Relaxed structures: amorphous SiO2/HfO2 with an oxide layer of 75% Li and 25% Ti

Each slab has the added oxide between SiO2 below and HfO2 above. Learned potentials melted, quenched and relaxed it. DFT then relaxed only its middle, for up to 12 steps.

A slab (Hf24Li6O103Si24Ti2), relaxed in r2SCAN:
159
Lattice="10.5 0 0 0 10.5 0 0 0 28" pbc="T T F"
O 7.487 4.775 5.4
O 4.785 4.361 5.509
O 6.222 2.207 5.672
O 9.976 4.324 5.833
O 2.153 3.563 5.869
O 9.567 6.902 5.865
Si 6.265 3.812 5.958
O 1.538 8.068 6.085
O 0.274 1.742 6.159
Si 8.825 5.439 6.162
O 6.051 10.086 6.232
O 8.296 1.01 6.325
O 9.984 9.557 6.254
Si 0.625 3.317 6.403
Si 3.409 4.463 6.392
O 2.889 5.972 6.414
O 4.306 8.141 6.489
Si 10.488 8.053 6.603
Si 9.77 0.587 6.746
Si 6.728 1.001 6.656
Si 2.859 7.511 6.853
Si 5.507 8.925 7.235
O 6.395 3.799 7.578
O 8.242 5.737 7.649
O 6.797 7.999 7.673
O 3.838 4.085 7.926
O 0.604 3.731 7.957
O 6.477 1.127 8.284
O 0.049 7.833 8.255
O 9.853 0.628 8.353
O 2.609 7.785 8.437
Si 7.15 6.618 8.466
Si 5.287 4.387 8.588
O 4.895 9.647 8.553
O 5.663 5.964 8.654
Si 1.288 8.146 9.242
Si 5.868 0.147 9.409
Si 0.823 3.349 9.499
Si 0.349 0.537 9.633
O 1.333 1.807 9.607
O 1.271 9.7 9.621
O 7.761 7.207 9.884
O 2.018 4.29 10.01
O 4.786 4.003 10.14
O 7.087 9.787 10.061
O 9.987 3.562 10.31
O 7.411 4.335 10.299
O 5.122 0.961 10.547
O 1.128 7.162 10.535
Li 9.603 6.732 10.669
Si 3.347 4.258 10.9
Si 7.542 8.493 10.879
O 10.02 0.511 11.016
Si 8.714 4.142 11.178
O 3.393 5.806 11.428
O 9.031 8.674 11.527
Li 6.118 4.684 11.55
Si 2.079 6.712 11.802
O 9.146 5.5 11.915
O 3.242 3.195 12.092
O 6.57 8.263 12.127
Hf 4.452 1.604 12.246
Si 9.891 9.91 12.187
O 8.526 2.934 12.346
O 2.946 8.016 12.315
O 2.903 0.26 12.36
O 0.758 9.149 12.565
O 5.936 3.102 12.862
O 1.212 5.988 12.934
Si 2.304 9.404 12.93
Li 4.232 6.801 13.216
O 6.039 6.085 13.36
Li 9.379 6.424 13.416
Si 7.411 2.885 13.494
O 9.429 0.059 13.56
Si 6.498 7.621 13.633
O 5.175 0.603 13.758
O 3.703 5.376 14.384
O 7.924 7.729 14.444
O 5.243 8.307 14.386
O 7.654 4.244 14.491
O 2.499 9.307 14.549
O 7.69 1.739 14.623
Hf 1.832 5.316 14.807
Hf 5.574 4.845 15.011
Hf 4.429 10.038 15.11
Hf 9.686 1.178 15.162
O 10.041 3.214 15.171
O 5.446 2.806 15.456
O 1.407 7 15.557
Si 8.811 4.152 15.719
O 0.734 0.254 16.039
O 9.251 5.69 15.977
Ti 1.05 8.746 16.016
O 3.306 0.946 16.218
O 6.54 6.255 16.217
Ti 8.142 7.261 16.284
O 2.126 4.2 16.415
O 5.82 10.365 16.506
O 8.628 0.603 16.74
Hf 6.829 1.749 16.69
O 9.788 8.477 16.666
O 4.696 4.721 16.834
Hf 3.932 2.778 16.88
O 8.074 3.417 16.955
O 2.033 8.918 17.432
O 7.506 8.276 17.692
Hf 1.944 0.5 17.869
O 5.405 2.167 17.968
O 4.723 7.912 17.999
Hf 5.432 6.051 18.144
O 2.315 2.463 18.223
Hf 8.909 9.712 18.251
Hf 5.448 9.655 18.409
Hf 1.853 4.477 18.453
Li 8.745 4.571 18.681
O 3.688 0.022 18.832
O 0.151 0.157 18.801
O 7.214 0.173 18.845
O 0.18 5.288 18.818
O 3.464 5.609 18.886
O 7.14 5.6 18.896
Li 2.604 7.985 19.019
O 1.912 4.13 20.52
O 5.415 4.127 20.519
O 8.91 4.129 20.518
O 1.917 9.38 20.524
O 5.41 9.378 20.518
O 8.911 9.378 20.521
O 1.912 1.408 20.716
O 5.41 1.406 20.717
O 8.912 1.405 20.715
O 1.913 6.658 20.715
O 5.413 6.655 20.713
O 8.913 6.657 20.715
Hf 0.162 0.295 21.005
Hf 3.661 0.293 21.006
Hf 7.16 0.293 21.003
Hf 0.162 5.545 21.002
Hf 3.662 5.543 21.001
Hf 7.161 5.543 21.002
Hf 1.912 2.881 22.105
Hf 5.412 2.881 22.106
Hf 8.911 2.881 22.103
Hf 1.914 8.129 22.107
Hf 5.413 8.13 22.103
Hf 8.913 8.13 22.106
O 0.161 1.736 22.53
O 3.66 1.734 22.532
O 7.162 1.735 22.527
O 0.159 4.177 22.476
O 3.663 4.176 22.477
O 7.162 4.177 22.479
O 0.163 6.984 22.529
O 3.664 6.982 22.528
O 7.163 6.984 22.527
O 0.161 9.426 22.481
O 3.665 9.425 22.483
O 7.159 9.427 22.477

A slab (Hf24Li6O103Si24Ti2), relaxed in r2SCAN:
159
Lattice="10.5 0 0 0 10.5 0 0 0 28" pbc="T T F"
O 8.751 1.072 5.447
O 0.899 1.515 5.564
O 9.747 3.645 5.654
O 7.981 8.925 5.724
O 6.188 0.344 5.925
O 9.071 6.394 5.931
O 3.649 1.097 5.979
Si 9.928 2.061 6.035
Si 7.746 10.481 6.164
O 7.373 4.471 6.303
Si 8.949 4.845 6.436
Si 2.13 1.106 6.562
Si 8.864 7.868 6.606
O 10.311 8.581 6.685
Si 5.07 1.144 6.777
O 5.533 2.681 6.943
O 1.906 10.106 7.139
Si 6.373 3.944 7.454
O 9.815 1.931 7.664
O 2.064 2.247 7.696
O 8.029 0.079 7.77
O 5.334 5.141 7.795
Si 0.784 9.171 7.822
O 9.45 4.824 7.993
O 8.181 7.773 8.091
O 4.922 0.519 8.277
O 1.421 7.861 8.508
Si 9.256 0.728 8.602
O 7.304 3.575 8.747
O 10.433 10.126 8.834
O 3.167 4.187 8.944
Si 4.35 5.271 9.063
O 3.718 6.763 9.143
Si 2.384 2.801 9.159
Si 8.422 4.626 9.257
Si 2.661 7.866 9.577
O 3.235 9.382 9.582
Si 4.069 0.287 9.683
O 7.588 5.928 9.699
Si 8.181 7.452 9.672
O 0.986 3.195 9.795
O 3.114 1.592 9.925
O 8.89 1.375 10.013
O 7.058 8.401 10.383
O 5.021 4.961 10.543
O 9.529 7.488 10.499
O 9.221 4.24 10.599
Li 10.383 9.065 10.707
Si 0.199 3.768 11.041
O 2.042 7.443 11.01
O 4.808 0.207 11.105
Si 9.278 1.334 11.599
O 0.908 5.051 11.678
O 5.071 7.278 11.69
Si 6.483 8.035 11.856
O 9.805 10.37 11.917
O 10.473 2.459 11.978
Si 4.87 5.701 11.999
Li 9.105 6.167 11.967
Si 1.866 6.29 12.152
O 8.007 1.9 12.394
O 3.29 5.549 12.474
Si 5.058 0.006 12.707
O 7.565 7.193 12.73
O 6.224 9.382 12.677
Li 8.557 9.37 12.992
O 5.7 1.326 13.347
O 5.706 5.258 13.308
Li 0.469 10.085 13.31
O 1.232 7.026 13.398
O 3.846 10.087 13.683
Si 7.27 1.514 13.793
Li 0.666 2.187 13.769
O 9.631 5.435 13.897
O 1.563 0.727 14.127
Li 3.84 4.576 14.133
O 7.904 0.089 14.242
O 9.932 9.07 14.367
Ti 6.928 6.445 14.541
O 9.555 2.747 14.721
O 1.309 3.89 14.819
Si 10.2 4.212 14.817
Hf 10.34 7.202 14.83
Si 2.679 10.35 14.825
O 7.081 2.672 14.912
O 5.695 7.578 14.962
O 3.863 3.035 15.095
O 8.341 7.523 15.292
O 2.266 8.869 15.379
Ti 8.631 9.524 15.722
O 2.972 0.715 16.238
Hf 5.493 2.505 16.159
Hf 2.262 2.76 16.335
O 9.734 4.654 16.326
O 6.815 5.745 16.388
O 8.147 0.757 16.515
O 5.493 0.634 16.647
O 0.679 6.808 16.59
Hf 8.961 2.597 16.778
O 3.794 6.369 16.751
O 0.377 1.847 16.878
Hf 5.67 7.467 16.997
O 9.953 9.491 16.963
Hf 2.365 7.881 17.119
O 7.114 8.908 17.317
O 6.988 3.184 17.488
O 4.131 3.309 17.562
O 1.789 4.211 17.676
O 4.275 8.777 17.651
Hf 3.756 0.187 18.139
Hf 7.113 0.225 18.137
Hf 0.138 5.381 18.14
Hf 0.377 0.296 18.21
Hf 7.485 5.012 18.286
Hf 3.589 5.08 18.279
O 1.912 9.42 18.265
O 9.213 3.874 18.485
O 8.988 1.109 18.748
O 2.148 1.38 18.712
O 5.588 6.157 18.673
O 8.936 6.427 18.671
O 2.017 6.481 18.762
O 5.446 1.076 18.901
O 0.259 0.003 20.38
O 3.759 5.246 20.382
O 7.26 5.247 20.38
O 0.267 5.253 20.385
O 3.761 10.498 20.378
O 7.265 10.496 20.378
O 0.262 2.531 20.571
O 3.762 2.524 20.575
O 7.264 2.523 20.574
O 0.264 7.779 20.574
O 3.762 7.772 20.576
O 7.264 7.773 20.575
Hf 2.01 1.412 20.86
Hf 5.511 1.41 20.862
Hf 9.014 1.411 20.863
Hf 2.012 6.66 20.869
Hf 5.512 6.66 20.865
Hf 9.014 6.662 20.864
Hf 0.263 3.997 21.966
Hf 3.761 3.995 21.965
Hf 7.263 3.995 21.963
Hf 0.263 9.249 21.964
Hf 3.763 9.246 21.962
Hf 7.264 9.246 21.963
O 2.011 0.041 22.333
O 5.512 0.039 22.334
O 9.011 0.039 22.338
O 2.012 5.29 22.345
O 5.511 5.288 22.338
O 9.01 5.289 22.335
O 2.01 2.847 22.389
O 5.513 2.847 22.388
O 9.014 2.847 22.391
O 2.012 8.1 22.392
O 5.513 8.098 22.389
O 9.014 8.098 22.391

A slab (Hf24Li6O103Si24Ti2), relaxed in r2SCAN:
159
Lattice="10.5 0 0 0 10.5 0 0 0 29" pbc="T T F"
O 8.5 3.417 5.434
O 6.526 1.433 5.952
Si 7.221 2.867 6.354
O 3.839 0.305 6.522
O 5.876 3.805 6.566
Si 9.366 3.855 6.824
Si 5.399 0.698 6.919
O 0.466 3.497 7.043
O 9.153 5.465 6.976
O 6.089 9.77 7.186
O 1.533 9.385 7.373
Si 2.679 0.043 7.67
O 8.234 2.994 7.706
O 3.312 3.668 7.667
O 7.688 7.738 7.764
O 1.906 1.447 7.902
Si 4.943 3.433 7.877
Si 1.785 3.06 7.969
O 5.182 1.82 8.109
Si 8.811 6.591 8.097
O 10.291 7.312 8.289
Si 6.584 8.789 8.354
Si 1.046 8.331 8.552
O 2.461 7.602 8.995
O 5.242 8.067 8.976
O 3.459 9.999 9.016
O 5.672 4.279 9.057
O 8.081 5.749 9.294
O 7.314 9.8 9.403
O 1.367 3.552 9.465
Si 3.756 8.474 9.548
O 0.505 9.265 9.766
Si 6.732 5.109 10.032
Li 4.587 1.032 10.069
O 3.21 1.949 10.512
O 5.807 6.269 10.692
Si 2.066 2.954 10.817
Si 7.909 10.32 10.823
O 8.962 1.065 11.029
O 3.867 8.133 11.109
O 7.259 4.229 11.262
Si 10.485 9.068 11.315
O 8.832 9.058 11.354
O 6.472 0.335 11.473
O 2.629 4.286 11.591
O 0.777 2.403 11.661
Si 4.975 7.11 11.77
O 0.602 7.751 12.031
Si 10.213 1.306 12.104
O 0.482 10.349 12.185
O 5.943 8.081 12.592
O 4.196 6.102 12.787
Si 6.162 1.101 12.896
Si 7.482 3.991 12.874
O 7.069 2.393 13.032
Si 3.053 4.937 12.963
O 4.598 1.501 13.084
O 9.104 4.044 13.165
O 1.77 5.769 13.54
Si 0.981 7.219 13.528
O 9.747 1.601 13.62
O 6.626 4.828 13.903
O 6.615 0.048 14.046
O 3.686 3.872 14.023
O 10.078 6.707 14.24
Ti 6.141 8.775 14.247
O 1.908 8.281 14.333
Li 1.723 10.399 14.343
Si 4.025 2.29 14.419
Si 9.537 3.052 14.421
Li 5.24 5.775 14.463
O 7.449 7.62 14.787
O 2.677 1.636 14.99
O 4.574 8.652 15.018
Li 0.731 5.233 15.134
O 9.653 9.007 15.063
O 0.448 3.391 15.194
Si 9.012 7.525 15.184
Li 7.281 1.603 15.285
O 8.366 3.09 15.469
O 5.171 2.068 15.562
Li 6.9 4.046 15.745
O 0.7 0.392 15.907
Ti 3.039 7.744 15.874
O 4.273 6.287 16.077
Si 9.798 10.18 16.139
O 8.491 0.587 16.178
O 1.618 6.525 16.327
Hf 1.405 2.173 16.584
O 9.02 6.947 16.669
O 2.965 8.83 17.317
Hf 4.982 1.383 17.524
O 2.086 3.906 17.564
O 6.816 2.215 17.66
O 4.594 3.591 17.733
O 6.76 4.805 17.675
O 9.728 9.681 17.708
Hf 4.848 5.662 17.852
O 2.937 1.538 17.951
O 6.384 10.274 17.956
O 10.305 2.039 18.06
O 9.947 5 18.104
Hf 1.362 5.736 18.097
Hf 8.265 0.886 18.191
Hf 8.174 6.089 18.235
O 6.157 7.175 18.324
O 3.232 6.524 18.783
O 0.886 7.384 19.191
Hf 3.233 3.188 19.265
Hf 6.478 3.379 19.333
Hf 2.811 8.52 19.317
Hf 9.897 3.465 19.419
Hf 6.525 8.823 19.36
O 8.385 7.591 19.496
Hf 10.043 8.797 19.465
O 4.938 1.956 19.554
O 8.244 2.258 19.682
O 4.625 9.354 19.812
O 1.319 4.308 19.889
O 4.788 4.641 19.889
O 8.172 4.732 19.888
O 1.304 9.823 19.884
O 8.255 10.056 19.854
O 2.996 3.406 21.538
O 6.492 3.41 21.54
O 9.998 3.414 21.536
O 2.997 8.658 21.529
O 6.497 8.662 21.533
O 9.996 8.664 21.537
O 2.998 0.685 21.731
O 6.499 0.689 21.726
O 9.998 0.69 21.723
O 2.996 5.932 21.725
O 6.498 5.937 21.728
O 9.995 5.941 21.734
Hf 1.244 4.822 22.02
Hf 4.747 4.817 22.019
Hf 8.247 4.824 22.021
Hf 1.247 10.072 22.015
Hf 4.748 10.071 22.015
Hf 8.248 10.073 22.016
Hf 2.997 2.155 23.122
Hf 6.498 2.155 23.121
Hf 9.999 2.157 23.118
Hf 2.998 7.405 23.113
Hf 6.498 7.408 23.116
Hf 9.998 7.411 23.122
O 1.246 1.007 23.544
O 4.75 1.008 23.543
O 8.248 1.007 23.544
O 1.243 3.449 23.494
O 8.249 3.449 23.491
O 4.743 3.45 23.498
O 1.249 6.26 23.545
O 4.747 6.259 23.539
O 1.249 8.701 23.488
O 4.746 8.7 23.487
O 8.247 8.702 23.489
O 8.245 6.261 23.55

A slab (Hf24Li6O103Si24Ti2), relaxed in r2SCAN:
159
Lattice="10.5 0 0 0 10.5 0 0 0 28" pbc="T T F"
O 1.021 2.878 5.412
O 8.848 3.365 5.391
O 9.662 0.844 5.542
O 8.934 8.699 5.539
O 3.728 3.622 5.577
O 1.872 5.429 5.598
O 8.555 5.945 5.621
O 5.6 1.878 5.88
Si 10.038 2.383 5.931
O 6.349 4.383 5.873
Si 2.183 3.877 6.007
Si 7.954 4.515 6.138
O 3.03 7.819 6.226
Si 5.149 3.364 6.325
Si 9.135 7.288 6.34
Si 8.817 10.15 6.274
O 4.617 9.996 6.394
O 7.244 10.468 6.39
O 0.26 7.228 6.518
Si 1.817 6.752 6.553
Si 5.798 0.552 6.77
Si 4.233 8.568 7.06
O 5.679 7.827 7.256
O 10.024 2.492 7.559
O 2.139 3.711 7.628
O 8.223 7.359 7.699
O 8.171 4.303 7.753
O 9.385 9.998 7.775
O 4.959 3.397 7.953
O 2.187 6.271 8.065
O 5.723 0.973 8.352
Si 6.803 7.678 8.425
Si 9.48 3.697 8.501
O 0.044 4.913 8.604
O 3.749 8.803 8.575
O 1.15 9.013 8.572
Si 1.66 4.864 8.66
Si 5.282 2.329 9.131
Si 10.202 9.527 9.056
O 6.276 6.455 9.371
O 6.986 8.952 9.419
Si 2.471 8.966 9.516
O 9.429 8.328 9.911
O 9.254 3.112 9.968
O 4.008 1.959 10.054
O 10.346 0.131 10.239
O 6.388 2.926 10.162
O 2.144 4.612 10.165
O 2.225 7.734 10.496
O 2.742 10.247 10.46
Si 8.026 8.667 10.648
Si 6.012 6.531 10.965
Si 3.893 0.694 11.082
O 5.319 0.031 11.41
O 4.559 7.057 11.383
O 7.309 7.446 11.495
Si 9.472 3.149 11.573
Si 6.488 3.549 11.658
Si 1.736 4.652 11.741
O 6.088 5.105 11.674
O 8.293 9.897 11.691
Si 9.87 0.114 11.833
Si 3.01 7.33 11.841
O 0.184 4.19 11.932
O 9.823 1.701 12.158
O 8.015 3.534 12.176
O 2.083 6.105 12.364
O 3.227 1.251 12.488
O 2.773 3.714 12.507
O 5.386 2.814 12.641
O 3.085 8.525 12.901
O 0.212 9.862 12.935
Ti 6.35 10.3 13.023
Si 3.784 2.662 13.14
Li 2.049 10.065 13.086
Li 7.601 7.353 13.489
O 6.195 8.58 13.738
O 7.422 1.029 13.757
O 5.055 0.27 14.163
Hf 4.305 8.679 14.531
O 3.927 2.872 14.715
O 8.853 6.981 14.681
Li 0.033 8.023 14.665
O 4.047 6.761 14.931
Hf 6.154 2.048 15.011
Li 5.194 5.1 14.95
O 6.601 3.864 15.215
O 2.767 9.998 15.204
Li 1.133 0.743 15.266
O 1.534 7.725 16.241
O 10.165 1.151 16.417
O 7.386 1.398 16.534
O 2.026 4.825 16.501
Hf 8.73 6.603 16.533
O 2.218 1.525 16.644
O 9.54 8.569 16.63
O 4.471 8.738 16.613
O 4.773 1.477 16.665
O 4.557 4.882 16.721
O 9.65 4.88 16.663
Hf 3.102 6.517 16.761
Hf 3.308 3.224 16.923
Ti 3.283 10.442 16.906
Hf 8.75 10.378 16.946
Li 8.582 3.23 17.006
O 6.892 6.704 17.467
Hf 0.695 8.235 18.02
O 1.854 10 18.024
Hf 0.705 1.514 18.138
Hf 0.578 4.848 18.088
O 7.068 9.944 18.074
Hf 6.072 1.491 18.19
O 7.034 3.323 18.218
Hf 5.904 4.918 18.163
Hf 5.704 8.456 18.177
O 1.877 3.22 18.398
O 1.832 6.599 18.456
O 9.767 6.717 18.504
O 9.875 3.074 18.579
O 4.547 3.151 18.611
O 4.537 6.736 18.568
O 4.548 10.236 18.612
O 9.79 10.334 18.618
O 0.444 1.437 20.235
O 0.444 4.932 20.239
O 0.444 8.437 20.237
O 5.696 1.44 20.255
O 5.694 4.938 20.254
O 5.697 8.434 20.253
O 3.168 1.436 20.442
O 8.415 1.433 20.438
O 3.17 4.932 20.444
O 8.415 4.934 20.432
O 3.171 8.437 20.443
O 8.416 8.433 20.429
Hf 4.286 3.184 20.74
Hf 9.533 3.184 20.717
Hf 4.287 6.685 20.737
Hf 9.535 6.683 20.717
Hf 4.285 10.187 20.736
Hf 9.533 10.183 20.716
Hf 1.692 1.433 21.825
Hf 6.951 1.432 21.836
Hf 1.696 4.931 21.827
Hf 6.952 4.933 21.833
Hf 1.696 8.434 21.824
Hf 6.953 8.431 21.832
O 0.401 3.183 22.192
O 5.657 3.188 22.213
O 8.1 3.184 22.25
O 0.402 6.684 22.191
O 5.656 6.685 22.213
O 8.1 6.683 22.248
O 0.4 10.189 22.19
O 5.656 10.187 22.208
O 8.099 10.178 22.25
O 2.844 3.181 22.261
O 2.842 6.684 22.254
O 2.841 10.184 22.257

A slab (Hf24Li6O103Si24Ti2), relaxed in r2SCAN:
159
Lattice="10.5 0 0 0 10.5 0 0 0 28" pbc="T T F"
O 0.058 4.29 5.213
O 0.013 8.662 5.205
O 9.067 2.102 5.321
O 8.322 10.027 5.284
O 1.52 6.485 5.455
O 8.272 7.332 5.479
O 2.578 8.879 5.544
O 6.614 1.457 5.602
O 2.605 4.09 5.578
O 8.034 4.657 5.675
Si 9.26 3.594 5.882
Si 1.286 8.006 5.933
Si 9.034 8.709 5.854
Si 8.101 0.973 5.957
Si 1.323 4.971 5.952
O 4.821 10.1 5.968
O 4.25 2.17 6.062
O 4.728 7.453 6.099
O 4.949 4.838 6.4
Si 3.943 8.838 6.395
Si 5.319 1.043 6.458
Si 3.852 3.66 6.49
Si 8.076 6.075 6.482
Si 5.199 6.271 7.105
O 6.773 6.34 7.366
O 9.481 3.463 7.499
O 1.049 8.034 7.546
O 9.126 8.83 7.479
O 8.233 0.871 7.58
O 1.112 4.947 7.58
O 9.29 6.03 7.564
O 5.707 0.946 8.048
O 3.565 8.89 7.974
O 3.523 3.583 8.05
Si 10.117 4.784 8.203
Si 10.39 8.672 8.481
O 4.507 6.543 8.552
Si 7.152 0.854 8.799
O 1.491 1.993 8.827
O 0.356 10.146 8.883
Si 4.015 7.913 9.19
Si 2.719 3.033 9.334
Si 0.787 0.888 9.765
O 7.523 2.062 9.84
O 10.152 4.786 9.773
O 9.803 7.955 9.801
O 7.099 10.07 9.829
O 5.376 8.118 10.045
O 2.706 7.845 10.106
O 3.718 2.156 10.26
O 2.328 4.19 10.407
O 10.033 1.58 10.468
O 4.588 10.385 10.62
O 1.887 0.344 10.849
Si 5.886 9.453 10.759
Si 8.619 2.104 11.045
Si 3.431 0.85 11.142
Si 9.805 4.819 11.348
Si 9.79 7.644 11.374
O 8.778 3.619 11.613
O 9.042 6.231 11.651
Si 2.398 7.588 11.668
O 0.804 7.53 11.827
Si 2.284 4.645 12
O 2.962 6.144 12.082
O 0.647 4.722 12.226
O 6.209 9.15 12.303
O 8.312 1.256 12.368
O 9.086 8.734 12.374
O 2.954 8.76 12.596
Li 7.727 10.082 12.646
O 3.475 0.876 12.743
Li 6.487 7.29 13.039
O 3.022 3.913 13.193
Li 4.509 9.714 13.252
O 0.568 0.877 13.414
Ti 1.85 10.165 13.475
Li 3.544 2.341 13.832
Si 9.467 8.822 14.02
O 0.56 8.884 14.148
Hf 9.277 1.645 14.174
Li 4.413 5.209 14.49
O 7.724 2.86 14.555
O 6.184 6.257 14.634
O 8.62 10.127 14.552
O 0.07 3.073 14.745
O 8.889 7.491 14.738
O 2.973 10.146 14.913
Li 10.492 6.796 15.57
O 3.38 2.604 15.719
Hf 1.417 3.251 16.039
Hf 7.438 6.72 15.977
O 6.718 8.75 16.331
Hf 7.624 3.05 16.449
O 3.808 5.419 16.447
O 6.306 1.196 16.457
O 8.919 1.488 16.458
O 8.391 4.907 16.455
O 0.985 5.269 16.523
O 1.346 1.119 16.571
O 1.214 8.137 16.588
Ti 7.602 10.327 16.696
Hf 2.453 9.835 16.769
O 3.789 8.255 17.119
Hf 4.474 2.019 17.184
Hf 2.412 6.616 17.236
O 5.852 3.55 17.304
O 9.219 6.937 17.414
O 9.344 9.816 17.357
O 0.172 3.129 17.673
O 6.152 6.655 17.788
O 3.817 0.31 17.95
Hf 10.401 1.085 17.954
Hf 9.838 5.037 18.099
Hf 4.872 5.074 18.107
Hf 10.363 8.303 18.239
Hf 5.511 8.562 18.161
O 6.901 10.101 18.451
O 3.55 3.297 18.582
O 1.262 9.849 18.582
O 8.232 3.57 18.672
O 0.988 6.672 18.775
O 3.462 6.212 18.979
O 9.179 0.851 19.618
O 1.201 1.441 19.763
O 4.244 8.973 19.791
O 0.881 4.508 19.893
O 9.2 5.686 19.98
O 9.372 8.517 20.035
O 5.783 4.9 20.096
O 6.687 8.274 20.177
Hf 2.29 3.069 20.342
Hf 7.274 3.382 20.363
Hf 7.716 10.12 20.445
Hf 2.576 10.224 20.377
O 6.58 1.46 20.517
Hf 2.182 6.331 20.599
O 1.724 8.3 20.713
O 3.603 1.62 20.869
Hf 7.854 6.804 21.124
Hf 10.274 1.305 21.287
O 3.218 4.526 21.348
O 8.908 2.8 21.409
Hf 10.063 4.613 21.505
Hf 5.062 8.44 21.58
Hf 10.447 8.584 21.746
O 7.785 4.876 21.811
O 3.766 6.854 21.806
O 0.87 2.993 21.93
Hf 5.072 5.113 21.911
O 1.095 10.356 21.898
Hf 5.189 1.21 21.95
O 0.646 6.273 21.99
O 9.097 10.262 21.953
O 3.867 10.002 22.11
O 6.38 10.021 22.07
O 6.151 6.826 22.344
O 5.52 3.161 22.425
O 8.913 7.562 22.517

A slab (Hf24Li6O103Si24Ti2), relaxed in r2SCAN:
159
Lattice="10.5 0 0 0 10.5 0 0 0 28" pbc="T T F"
O 4.976 3.59 5.37
O 7.311 4.863 5.422
O 5.118 6.359 5.431
O 6.064 8.851 5.482
O 5.819 0.955 5.571
O 8.28 0.032 5.703
O 0.345 1.408 5.749
O 8.697 2.614 5.676
O 3.318 1.573 5.848
Si 5.746 4.946 5.887
Si 4.845 2.131 6.122
O 3.46 8.271 6.085
Si 6.719 10.214 6.107
Si 8.514 4.124 6.234
O 9.864 5.05 6.18
Si 5.002 7.804 6.16
Si 9.296 1.217 6.252
Si 1.825 1.175 6.426
O 1.703 10.051 6.432
O 1.164 7.209 6.637
Si 2.095 8.552 6.912
Si 0.31 5.913 7.211
O 5.679 4.941 7.519
O 5.481 2.404 7.632
O 1.847 2.175 7.714
O 7.958 3.794 7.73
O 6.62 9.999 7.744
O 5.318 7.782 7.76
O 9.252 0.925 7.882
O 1.253 4.799 7.944
Si 6.4 3.652 8.203
O 9.771 6.56 8.237
O 2.117 8.838 8.511
Si 1.799 3.466 8.693
Si 5.643 9.071 8.693
O 8.858 8.914 8.911
O 4.357 10.012 9.011
Si 8.715 0.071 9.172
O 3.155 3.545 9.53
Si 9.655 7.618 9.508
Si 2.818 9.838 9.572
O 0.567 2.91 9.698
Li 9.05 3.824 9.686
O 7.343 0.761 9.798
O 6.737 3.39 9.752
O 2.016 0.7 9.938
O 6.309 8.437 10.021
O 9.926 0.395 10.187
O 0.575 7.889 10.235
Si 0.628 1.436 10.493
Si 6.645 2.022 10.714
O 8.828 6.99 10.695
O 4.992 2.086 10.906
Si 3.826 3.254 11.034
O 2.797 9.021 10.966
O 8.841 4.438 11.355
O 4.335 4.773 11.361
Si 6.238 7.764 11.522
Si 1.596 7.998 11.476
O 4.668 7.419 11.73
O 2.293 6.565 11.761
Si 8.491 5.885 11.862
O 0.364 1.718 12.039
O 6.917 6.368 11.951
O 7.462 1.968 12.056
O 2.768 2.776 12.13
Si 3.826 6.088 12.167
Li 4.071 9.352 12.29
Li 9.063 2.948 12.456
O 6.586 9.039 12.489
O 0.98 8.789 12.726
Li 7.689 0.258 12.758
O 9.209 6.143 13.312
Hf 1.486 2.312 13.64
O 3.989 5.82 13.723
O 4.477 9.597 13.967
O 10.367 3.505 14.095
Si 5.998 9.166 14.095
Si 0.77 9.472 14.2
O 1.558 0.417 14.429
O 1.336 5.775 14.445
O 9.701 9.86 14.35
Ti 10.184 5.262 14.597
O 6.944 10.427 14.607
O 6.282 7.716 14.735
O 2.694 3.207 14.937
Hf 3.047 5.05 15.257
O 1.392 8.405 15.261
Li 3.46 9.649 15.458
Hf 8.523 0.032 15.82
O 9.882 1.558 16.436
O 9.957 5.975 16.428
O 7.946 8.709 16.477
O 7.446 2.359 16.645
O 4.705 5.522 16.606
O 7.346 5.482 16.656
Hf 6.387 7.382 16.687
O 5.096 8.995 16.762
O 4.804 2.349 16.861
O 2.104 5.593 17.005
Hf 0.893 7.41 16.967
O 10.336 9.348 17.086
O 2.611 10.084 17.141
Li 6.027 0.798 17.194
Hf 6.212 3.858 17.162
Hf 0.978 0.698 17.284
O 2.161 2.206 17.925
O 7.91 0.265 17.983
Hf 8.803 2.239 18.238
Hf 8.798 5.56 18.221
Hf 3.6 5.866 18.342
O 2.459 7.651 18.273
Hf 3.893 9.163 18.29
Ti 3.862 2.173 18.375
Hf 8.779 8.939 18.366
O 7.613 7.293 18.49
O 7.475 3.895 18.691
O 10.007 3.905 18.684
O 4.956 7.31 18.748
O 10.188 7.294 18.72
O 4.768 0.503 18.809
O 4.658 3.979 18.777
O 10.342 0.69 18.886
O 3.708 5.677 20.446
O 8.956 5.682 20.446
O 3.706 9.194 20.443
O 8.954 9.193 20.442
O 3.706 2.184 20.451
O 8.957 2.18 20.45
O 0.982 2.183 20.649
O 6.232 2.179 20.64
O 0.979 5.679 20.643
O 6.23 5.675 20.646
O 0.979 9.184 20.639
O 6.228 9.179 20.643
Hf 5.113 0.43 20.932
Hf 10.363 0.432 20.934
Hf 5.113 3.926 20.937
Hf 10.365 3.929 20.937
Hf 5.119 7.428 20.933
Hf 10.366 7.432 20.93
Hf 2.45 2.181 22.037
Hf 7.696 2.177 22.032
Hf 2.451 5.679 22.028
Hf 7.701 5.676 22.031
Hf 2.45 9.184 22.027
Hf 7.701 9.181 22.028
O 3.739 0.432 22.405
O 8.988 0.429 22.407
O 3.741 3.931 22.409
O 8.989 3.931 22.405
O 3.743 7.433 22.398
O 8.993 7.433 22.399
O 1.297 0.429 22.461
O 6.546 0.43 22.457
O 1.3 3.933 22.463
O 6.549 3.925 22.462
O 1.304 7.432 22.451
O 6.554 7.427 22.458
